Relaxed crystal structures

ScTeSe (Cmcm), relaxed in r2SCAN+rVV10:
{"group": "Cmcm", "cell": {"a": 4.028, "b": 14.578, "c": 5.43}, "sites": [["Sc", "4c", 0, 0.1855, 0.25], ["Te", "4c", 0, 0.5358, 0.25], ["Se", "4c", 0, 0.8099, 0.25]]}

InSbSe (P21/m), relaxed in r2SCAN+rVV10:
{"group": "P2_1/m", "cell": {"a": 5.87, "b": 4.105, "c": 7.68, "beta": 96.94}, "sites": [["In", "2e", 0.2463, 0.25, 0.3655], ["Sb", "2e", 0.1702, 0.25, 0.9963], ["Se", "2e", 0.7392, 0.25, 0.4174]]}

SnIrSe (P21/c), relaxed in r2SCAN+rVV10:
{"group": "P2_1/c", "cell": {"a": 6.418, "b": 6.362, "c": 6.452, "beta": 113.11}, "sites": [["Sn", "4e", 0.1421, 0.1393, 0.3804], ["Ir", "4e", 0.2894, 0.5065, 0.3031], ["Se", "4e", 0.3484, 0.6306, 0.686]]}

SnIrSe (P21/c), relaxed in r2SCAN+rVV10:
{"group": "P2_1/c", "cell": {"a": 6.384, "b": 6.398, "c": 6.585, "beta": 114.83}, "sites": [["Sn", "4e", 0.1608, 0.1434, 0.3241], ["Ir", "4e", 0.2431, -0.0079, 0.712], ["Se", "4e", 0.3442, 0.625, 0.6204]]}

SnIrSe (P21/c), relaxed in r2SCANh:
{"group": "P2_1/c", "cell": {"a": 6.411, "b": 6.355, "c": 6.444, "beta": 113.03}, "sites": [["Sn", "4e", 0.142, 0.1389, 0.3804], ["Ir", "4e", 0.2896, 0.5064, 0.3032], ["Se", "4e", 0.3488, 0.6302, 0.6857]]}

InSbSe (Pm), relaxed in r2SCAN+rVV10:
{"group": "Pm", "cell": {"a": 6.166, "b": 4.08, "c": 7.713, "beta": 99.94}, "sites": [["In", "1a", 0, 0, 0], ["In", "1b", 0.4454, 0.5, 0.75], ["Sb", "1a", 0.0078, 0, 0.3662], ["Sb", "1b", 0.3378, 0.5, 0.3812], ["Se", "1a", 0.4333, 0, 0.9641], ["Se", "1b", 0.8962, 0.5, 0.785]]}
